Relaxed surfaces of GeO2 (Fdd2)

Miller indices refer to the conventional cell with roughly a = 5.8 Å, b = 18.7 Å, c = 10.2 Å. A slab's termination, or an adsorbate's site, needn't be the most stable one. Unless it was free, the lattice is the bulk crystal's, which may come from another functional.

A (111) slab (18 Ge and 36 O atoms), relaxed in r2SCAN with the first 30 atoms held:
54
Lattice="5.8422 0 0 1.433 9.6912 0 0 0 30.8193" pbc="T T F"
O 3.293 0.145 11.805
O 0.372 0.351 11.861
O 0.926 6.012 12.197
Ge 5.606 4.709 12.447
Ge 3.258 9.49 12.689
Ge 4.746 0.208 12.799
O 3.074 7.767 12.947
Ge 1.543 7.083 13.445
O 6.273 8.411 13.741
O 4.562 1.57 13.885
O 2.414 3.465 14.116
O 1.919 0.615 14.25
O 5.542 4.358 14.159
Ge 3.031 1.912 14.659
O 1.756 6.142 14.904
Ge 1.252 4.467 14.985
O 3.244 1.996 16.393
O 1.188 3.913 16.642
O 1.86 8.532 16.66
O 4.782 8.739 16.716
O 3.902 4.708 17.053
Ge 2.74 3.405 17.302
Ge 6.234 8.186 17.545
Ge 3.313 8.595 17.655
O 6.05 6.463 17.802
Ge 4.52 5.78 18.3
O 3.407 7.107 18.596
O 1.696 0.266 18.74
O 5.39 2.161 18.971
O 2.676 3.054 19.014
O 0.553 1.314 7.048
O 3.418 1.68 7.099
Ge 4.874 1.045 7.867
O 6.019 9.013 8.01
Ge 1.983 1.454 8.075
O 3.823 6.856 8.749
Ge 4.708 8.403 9.013
O 2.092 -0.001 9.071
O 1.788 2.802 9.17
O 5.645 4.752 9.23
O 4.965 1.877 9.425
Ge 6.07 3.173 9.866
Ge 4.763 6.039 10.032
O 5.539 7.617 10.381
O 4.195 5.295 11.548
O 6.146 3.265 11.612
O 6.323 9.003 19.101
Ge 0.159 0.611 19.507
Ge 4.238 3.163 19.838
O 4.745 4.837 19.762
O 0.303 0.666 21.251
O 4.084 2.622 21.484
Ge 5.08 1.479 22.385
O 5.002 1.238 23.98

A (110) slab (24 Ge and 48 O atoms), relaxed in r2SCAN:
72
Lattice="10.1507 0 0 0 9.7966 0 0 0 25.0489" pbc="T T F"
O 7.333 3.054 6.963
O 4.424 2.234 7.328
O 6.32 0.186 7.477
O 4.127 7.959 7.637
Ge 6.145 1.919 7.653
O 1.675 6.221 8.105
O 6.444 5.414 8.297
O 1.778 1.461 8.423
Ge 7.385 3.947 8.534
Ge 3.157 6.755 8.484
Ge 5.242 9.032 8.496
Ge 3.48 1.8 8.738
O 6.473 2.605 9.279
O 4.222 0.339 9.409
O 8.785 4.338 9.506
O 6.256 8.027 9.493
O 9.259 1.232 9.711
Ge 5.902 6.327 9.701
Ge 0.853 0.955 9.82
O 4.156 6.178 9.818
O 3.581 3.093 9.905
O 1.111 9.029 10.045
O 9.205 7.041 10.229
Ge 8.552 5.519 10.801
O 6.696 0.476 11.078
O 1.652 4.728 11.146
O 6.811 5.681 11.05
Ge 0.043 8.163 11.134
Ge 8.393 0.923 11.211
O 1.427 1.823 11.239
Ge 2.507 3.205 11.27
O 9.215 9.353 11.973
O 8.467 2.318 12.266
O 9.298 5.129 12.337
O 0.996 7.277 12.302
Ge 0.854 5.541 12.482
Ge 5.93 9.779 12.567
O 4.222 0.395 12.712
O 6.071 8.044 12.747
O 3.391 3.206 12.783
O 4.139 5.968 13.076
Ge 7.582 2.319 13.779
O 6.503 3.701 13.81
Ge 3.318 4.601 13.838
O 6.727 0.796 13.903
Ge 5.118 7.157 13.915
O 1.62 5.048 13.971
O 1.736 9.639 13.998
Ge 3.477 0.005 14.248
O 4.129 8.28 14.82
O 6.186 6.292 15.004
O 8.656 2.431 15.144
Ge 5.929 4.569 15.229
O 9.231 9.143 15.231
O 4.183 4.292 15.338
Ge 0.827 8.994 15.348
O 3.71 1.186 15.543
O 9.298 5.185 15.64
O 1.18 7.293 15.556
O 1.398 2.919 15.77
Ge 8.555 3.724 16.311
Ge 2.31 1.577 16.515
O 6.854 4.063 16.626
Ge 0.167 6.289 16.553
Ge 8.233 8.566 16.565
O 1.369 0.11 16.752
O 6.751 9.099 16.944
Ge 1.069 3.605 17.396
O 9.203 7.362 17.411
O 1.245 5.338 17.572
O 9.499 3.29 17.721
O 2.258 2.47 18.086

A (111) slab (36 Ge and 72 O atoms), relaxed in r2SCAN with the first 40 atoms held:
108
Lattice="9.7966 0 0 -1.7091 11.5586 0 0 0 28.7144" pbc="T T F"
O 1.594 2.862 11.805
O 0.74 8.641 11.805
O 8.49 2.327 12.128
O 3.19 5.177 12.054
O 7.858 5.187 12.072
O 7.635 8.107 12.128
O 2.336 10.956 12.054
O 7.003 10.966 12.072
O 4.373 2.608 12.465
O 3.519 8.387 12.465
Ge 2.915 3.567 12.714
Ge 2.06 9.346 12.714
Ge 8.155 0.81 12.956
Ge 7.301 6.589 12.956
Ge 8.133 3.759 13.067
Ge 7.278 9.538 13.067
O 6.424 0.739 13.214
O 5.569 6.519 13.214
Ge 5.524 2.154 13.712
Ge 4.669 7.933 13.712
O 6.674 3.448 14.008
O 5.82 9.228 14.008
O -0.343 4.14 14.152
O -1.198 9.919 14.152
O 2.071 0.763 14.383
O 2.558 3.579 14.426
O 1.217 6.542 14.383
O 1.704 9.358 14.426
O 8.977 0.836 14.517
O 8.122 6.615 14.517
Ge -0.229 5.704 14.926
Ge -1.083 11.484 14.926
O 4.624 1.805 15.171
O 3.769 7.585 15.171
Ge 2.893 2.06 15.252
Ge 2.038 7.839 15.252
O -0.115 5.506 16.66
O -0.969 11.285 16.66
O 2.336 2.042 16.909
O 1.481 7.821 16.909
O -0.359 2.452 7.257
O 4.47 2.809 7.262
O -0.423 5.41 7.347
O -1.213 8.231 7.257
O 3.615 8.589 7.262
O -1.278 11.189 7.347
O 6.17 0.317 7.68
O 5.315 6.096 7.68
Ge 4.974 1.522 8.109
Ge 8.935 3.887 8.119
Ge 4.119 7.301 8.109
Ge 8.08 9.666 8.119
Ge 0.039 1.065 8.274
O 7.184 3.853 8.287
Ge -0.815 6.845 8.274
O 6.33 9.633 8.287
Ge 6.35 5.284 8.856
Ge 5.495 11.063 8.856
O 8.441 0.683 9.286
O 1.389 1.514 9.293
O 7.587 6.463 9.286
O 0.535 7.294 9.293
O 2.734 4.071 9.485
O 1.879 9.85 9.485
O 4.341 1.061 9.688
O -0.112 3.865 9.715
O 3.486 6.841 9.688
O -0.967 9.644 9.715
Ge 1.419 3.081 10.079
Ge 0.564 8.86 10.079
O 5.395 4.831 10.244
O 4.54 10.61 10.244
Ge 3.692 5.238 10.374
Ge 2.837 11.018 10.374
O 6.985 2.025 17.289
O 6.758 5.037 17.326
O 6.131 7.804 17.289
O 5.903 10.816 17.326
O 2.675 5.289 17.399
O 1.82 11.069 17.399
Ge 2.036 0.442 17.584
Ge 1.181 6.221 17.584
Ge 6.383 3.478 18.054
Ge 5.528 9.257 18.054
O 4.648 3.357 18.195
O 3.794 9.136 18.195
Ge 7.191 0.623 18.345
Ge 6.336 6.402 18.345
O 0.185 3.283 18.563
O -0.67 9.063 18.563
Ge 3.708 4.74 18.705
Ge 2.853 10.52 18.705
O 5.692 0.22 19.189
O 4.838 6 19.189
O 1.596 0.262 19.279
O 0.741 6.041 19.279
O 8.401 1.051 19.564
O 7.171 3.54 19.633
O 7.547 6.831 19.564
O 6.317 9.319 19.633
Ge 8.747 2.765 19.746
Ge 7.892 8.545 19.746
Ge 0.956 4.345 19.788
Ge 0.101 10.124 19.788
O 2.681 4.188 20.027
O 1.827 9.967 20.027
O -0.114 3.622 21.028
O -0.968 9.402 21.028

A (101) slab (30 Ge and 60 O atoms), relaxed in r2SCAN with the first 50 atoms held:
90
Lattice="5.8422 0 0 0 18.7192 0 0 0 30.162" pbc="T T F"
O 1.864 1.359 11.703
O 4.785 3.321 11.703
Ge 2.976 0 11.762
Ge 0.055 4.68 11.762
O 4.726 11.592 11.977
O 1.805 11.807 11.977
Ge 3.258 11.487 12.921
Ge 0.337 11.912 12.921
O 4.053 7.127 13.158
O 1.132 16.272 13.158
O 0.926 8.001 13.348
O 3.847 15.398 13.348
O 0.268 5.211 13.415
O 3.189 18.188 13.415
O 3.074 9.89 13.616
O 0.153 13.509 13.616
Ge 5.606 6.808 13.927
Ge 2.685 16.591 13.927
O 0.431 10.718 14.216
O 3.352 12.681 14.216
Ge 1.543 9.36 14.275
Ge 4.464 14.039 14.275
O 3.293 2.233 14.491
O 0.372 2.447 14.491
Ge 1.825 2.128 15.435
Ge 4.746 2.552 15.435
O 5.542 6.913 15.671
O 2.621 16.486 15.671
O 2.414 6.038 15.862
O 1.756 8.829 15.928
O 4.677 14.57 15.928
O 5.335 17.36 15.862
O 1.641 0.531 16.13
O 4.562 4.149 16.13
Ge 1.252 7.232 16.44
Ge 4.173 16.167 16.44
O 4.84 1.359 16.73
O 1.919 3.321 16.73
Ge 0.11 0 16.789
Ge 3.031 4.68 16.789
O 1.86 11.592 17.004
O 4.782 11.807 17.004
Ge 0.392 11.487 17.948
Ge 3.313 11.912 17.948
O 1.188 7.127 18.185
O 4.109 16.272 18.185
O 3.244 5.211 18.442
O 3.902 8.001 18.375
O 0.981 15.398 18.375
O 0.323 18.188 18.442
O 1.648 11.412 7.294
O 4.569 11.987 7.294
Ge 0.147 11.435 8.193
Ge 3.069 11.964 8.193
O 5.599 9.794 8.671
O 2.678 13.605 8.671
O 0.327 2.198 9.472
O 3.248 2.481 9.472
O 3.224 10.876 9.593
O 0.302 12.523 9.593
Ge 4.332 9.535 9.865
Ge 1.411 13.864 9.865
O 3.378 8.012 10.076
O 0.457 15.387 10.076
Ge 4.696 2.123 10.412
Ge 1.775 2.557 10.412
O 5.302 6.065 10.857
O 2.381 17.334 10.857
O 4.508 0.522 11.096
O 1.587 4.158 11.096
O 5.241 9.068 11.328
O 2.32 14.331 11.328
Ge 4.424 7.479 11.432
Ge 1.503 15.92 11.432
O 0.194 9.898 18.673
O 3.115 13.501 18.673
Ge 2.748 6.808 18.951
Ge 5.669 16.591 18.951
O 3.385 10.718 19.238
O 0.464 12.681 19.238
Ge 4.497 9.359 19.306
Ge 1.575 14.04 19.306
O 2.597 6.894 20.682
O 5.518 16.505 20.682
O 4.64 8.854 20.975
O 1.719 14.545 20.975
Ge 3.636 7.711 21.85
Ge 0.715 15.688 21.85
O 3.645 7.437 23.441
O 0.723 15.962 23.441

A (100) slab (24 Ge and 48 O atoms), relaxed in r2SCAN:
72
Lattice="10.1507 0 0 5.0754 9.3596 0 0 0 28.2789" pbc="T T F"
Ge 9.909 0.962 6.11
O 9.191 2.388 6.945
O 15.087 9.125 7.441
O 6.805 2.213 8.502
Ge 8.549 2.533 8.548
O 8.784 4.136 9.208
Ge 14.959 9.167 9.18
O 9.284 1.38 9.657
O 13.974 7.743 9.686
O 4.296 2.594 9.942
O 6.752 6.003 9.927
O 6.313 8.804 10.014
Ge 6.009 2.196 10.054
Ge 7.775 4.706 10.52
O 6.177 0.605 10.755
Ge 6.071 7.297 10.899
O 4.284 7.301 11.017
O 6.78 3.381 11.1
O 1.721 2.324 11.277
Ge 3.442 2.652 11.468
O 9.266 8.078 11.495
O 8.764 5.297 11.831
Ge 5.142 0.08 12.057
O 3.607 4.236 12.197
O 4.125 1.429 12.539
Ge 8.511 6.877 12.538
O 6.781 7.201 12.502
O 9.266 2.525 12.651
Ge 10.992 2.192 12.783
O 11.71 6.101 13.013
O 0.976 0.563 13.415
O 11.178 8.905 13.415
Ge 12.695 4.73 13.498
O 11.699 3.344 13.919
O 9.247 6.99 14.124
Ge 10.985 7.299 14.084
O 6.709 2.31 14.155
Ge 8.447 2.619 14.195
O 14.237 8.024 14.36
Ge 10.157 0.051 14.781
O 8.64 4.225 14.864
O 3.514 5.243 14.864
O 9.172 1.422 15.266
Ge 13.53 6.872 15.496
O 11.803 7.205 15.628
Ge 5.973 2.197 15.741
O 6.662 6.109 15.74
O 4.244 2.522 15.777
O 6.144 8.915 16.082
Ge 7.68 4.76 16.222
O 6.227 0.617 16.448
O 6.728 3.398 16.784
Ge 5.98 7.332 16.81
O 4.259 7.004 17.001
O 9.317 8.061 17.179
O 1.746 2.621 17.262
Ge 3.533 2.617 17.38
O 8.714 5.285 17.524
Ge 5.237 0.026 17.759
Ge 8.547 6.876 18.225
O 3.775 4.124 18.265
O 6.833 7.274 18.337
O 4.214 1.323 18.352
O 11.436 3.063 18.592
O 11.822 6.06 18.622
Ge 12.421 4.487 19.099
O 11.322 8.816 19.071
Ge 11.086 7.213 19.731
O 9.342 6.893 19.777
O 12.549 4.445 20.838
O 11.728 7.068 21.334
Ge 12.447 5.642 22.169
